Relaxed surfaces of Zr6RuTe2 (P-62m)

Miller indices refer to the conventional cell with roughly a = 7.8 Å, c = 3.6 Å. A slab's termination, or an adsorbate's site, needn't be the most stable one. Unless it was free, the lattice is the bulk crystal's, which may come from another functional.

A (10-10) slab (2 Ru, 4 Te and 12 Zr atoms), relaxed in r2SCAN:
18
Lattice="3.629 0 0 0 7.8805 0 0 0 27.3709" pbc="T T F"
Zr 0 5.685 7.887
Te 1.814 0.126 7.984
Zr 1.814 3.071 8.558
Ru 0 3.803 10.195
Zr 1.814 5.9 10.291
Zr 0 0.663 10.373
Zr 1.814 2.894 11.935
Te 1.814 7.833 12.602
Zr 0 5.481 13.009
Zr 0 1.54 14.362
Te 1.814 3.893 14.769
Zr 1.814 6.835 15.436
Zr 0 4.603 16.998
Zr 1.814 1.96 17.08
Ru 0 7.743 17.176
Zr 1.814 7.011 18.813
Te 1.814 4.067 19.387
Zr 0 1.745 19.483

A (10-10) slab with CO added as an adsorbate (1 C, 1 O, 4 Ru, 8 Te and 24 Zr atoms), relaxed in r2SCAN with the first 18 atoms held:
38
Lattice="7.258 0 0 0 7.8805 0 0 0 27.3709" pbc="T T F"
Zr 0 5.685 6.637
Zr 3.629 5.685 6.637
Te 1.814 0.126 6.734
Te 5.443 0.126 6.734
Zr 1.814 3.071 7.308
Zr 5.443 3.071 7.308
Ru 0 3.803 8.945
Ru 3.629 3.803 8.945
Zr 1.814 5.9 9.041
Zr 5.443 5.9 9.041
Zr 0 0.663 9.123
Zr 3.629 0.663 9.123
Zr 1.814 2.894 10.685
Zr 5.443 2.894 10.685
Te 1.814 7.833 11.352
Te 5.443 7.833 11.352
Zr 0 5.481 11.759
Zr 3.629 5.481 11.759
Zr 3.632 1.561 13.094
Zr 7.251 1.562 13.069
Te 1.815 3.904 13.497
Te 5.442 3.887 13.524
Zr 1.817 6.831 14.187
Zr 5.451 6.854 14.206
Zr 0.001 4.595 15.734
Zr 3.614 4.604 15.724
Zr 5.506 1.845 15.816
Zr 1.771 1.949 15.763
Ru 0.095 7.778 15.934
Ru 3.505 0.033 16.061
Zr 5.443 6.861 17.401
Zr 1.797 6.856 17.746
Te 5.417 3.904 18.063
Te 1.802 3.979 18.054
Zr 0.151 1.615 18.437
Zr 3.491 1.571 18.381
C 1.672 0.564 19.329
O 2.805 7.756 19.585

A (10-10) slab with CO added as an adsorbate (1 C, 1 O, 4 Ru, 8 Te and 24 Zr atoms), relaxed in r2SCAN with the first 18 atoms held:
38
Lattice="7.258 0 0 0 7.8805 0 0 0 27.3709" pbc="T T F"
Zr 0 5.685 6.637
Zr 3.629 5.685 6.637
Te 1.814 0.126 6.734
Te 5.443 0.126 6.734
Zr 1.814 3.071 7.308
Zr 5.443 3.071 7.308
Ru 0 3.803 8.945
Ru 3.629 3.803 8.945
Zr 1.814 5.9 9.041
Zr 5.443 5.9 9.041
Zr 0 0.663 9.123
Zr 3.629 0.663 9.123
Zr 1.814 2.894 10.685
Zr 5.443 2.894 10.685
Te 1.814 7.833 11.352
Te 5.443 7.833 11.352
Zr 0 5.481 11.759
Zr 3.629 5.481 11.759
Zr 3.63 1.579 13.075
Zr 7.252 1.56 13.074
Te 1.808 3.899 13.508
Te 5.442 3.91 13.515
Zr 1.857 6.84 14.188
Zr 5.425 6.878 14.243
Zr 3.62 4.61 15.723
Zr 7.25 4.601 15.712
Zr 1.767 1.91 15.789
Zr 5.458 1.874 15.776
Ru 0.08 7.644 15.859
Ru 3.51 7.85 16.107
Zr 5.61 6.931 17.69
Zr 1.609 6.91 17.817
Te 5.41 3.991 18.013
Zr 3.626 1.653 18.142
Te 1.826 3.976 18.054
Zr 7.224 1.753 18.394
C 7.189 7.765 19.187
O 7.181 6.458 19.273

A (10-10) slab with Te2 beyond the crystal's formula (2 Ru, 6 Te and 12 Zr atoms), relaxed in r2SCAN:
20
Lattice="3.629 0 0 0 7.8805 0 0 0 30.9244" pbc="T T F"
Te 1.814 4.217 7.672
Zr 0 5.607 9.45
Te 1.814 0.047 9.824
Zr 1.814 2.984 10.298
Ru 0 3.858 11.97
Zr 1.814 5.837 12.048
Zr 0 0.679 12.131
Zr 1.814 2.891 13.71
Te 1.814 7.807 14.357
Zr 0 5.47 14.819
Zr 0 1.53 16.105
Te 1.814 3.867 16.567
Zr 1.814 6.832 17.214
Zr 0 4.62 18.794
Zr 1.814 1.897 18.876
Ru 0 7.798 18.954
Zr 1.814 6.924 20.626
Te 1.814 3.988 21.101
Zr 0 1.667 21.475
Te 1.814 0.277 23.252

A (10-10) slab with Te4Zr2 beyond the crystal's formula (4 Ru, 12 Te and 26 Zr atoms), relaxed in r2SCAN:
42
Lattice="7.258 0 0 0 7.8805 0 0 0 30.9244" pbc="T T F"
Te 1.821 4.035 7.611
Te 5.437 4.035 7.611
Zr 3.629 1.836 8.289
Zr 0 5.468 9.398
Zr 3.629 5.545 9.392
Te 1.777 0.015 9.698
Te 5.481 0.015 9.698
Zr 1.809 2.948 10.376
Zr 5.449 2.948 10.376
Zr 3.629 0.687 12.021
Zr 1.829 5.87 12.026
Zr 5.429 5.87 12.026
Zr 0 0.71 12.085
Ru 0 3.901 12.052
Ru 3.629 3.924 12.056
Zr 1.822 2.937 13.747
Zr 5.436 2.937 13.747
Te 1.82 7.853 14.322
Te 5.438 7.853 14.322
Zr 0 5.512 14.812
Zr 3.629 5.513 14.821
Zr 0 1.572 16.113
Zr 3.629 1.572 16.103
Te 1.82 3.913 16.602
Te 5.438 3.913 16.602
Zr 1.822 6.878 17.177
Zr 5.436 6.878 17.177
Zr 0 4.65 18.839
Zr 1.829 1.93 18.898
Zr 5.429 1.93 18.898
Zr 3.629 4.627 18.903
Ru 0 7.841 18.872
Ru 3.629 7.864 18.869
Zr 1.809 6.888 20.548
Zr 5.449 6.888 20.548
Te 1.777 3.955 21.226
Te 5.481 3.955 21.226
Zr 0 1.527 21.526
Zr 3.629 1.605 21.532
Zr 3.629 5.777 22.636
Te 1.821 0.095 23.313
Te 5.437 0.095 23.313

A (10-10) slab with Te2Zr2 beyond the crystal's formula (2 Ru, 6 Te and 14 Zr atoms), relaxed in r2SCAN:
22
Lattice="3.629 0 0 0 7.8805 0 0 0 30.9244" pbc="T T F"
Te 1.814 4.012 7.501
Zr 0 1.826 8.303
Zr 0 5.421 9.411
Te 1.814 7.807 9.663
Zr 1.814 2.931 10.383
Zr 0 0.706 12.012
Zr 1.814 5.882 12.045
Ru 0 3.925 12.092
Zr 1.814 2.966 13.743
Te 1.814 7.878 14.314
Zr 0 5.538 14.823
Zr 0 1.598 16.101
Te 1.814 3.938 16.61
Zr 1.814 6.907 17.181
Ru 0 7.866 18.833
Zr 1.814 1.942 18.879
Zr 0 4.647 18.912
Zr 1.814 6.871 20.541
Te 1.814 3.866 21.261
Zr 0 1.48 21.514
Zr 0 5.767 22.622
Te 1.814 0.072 23.423
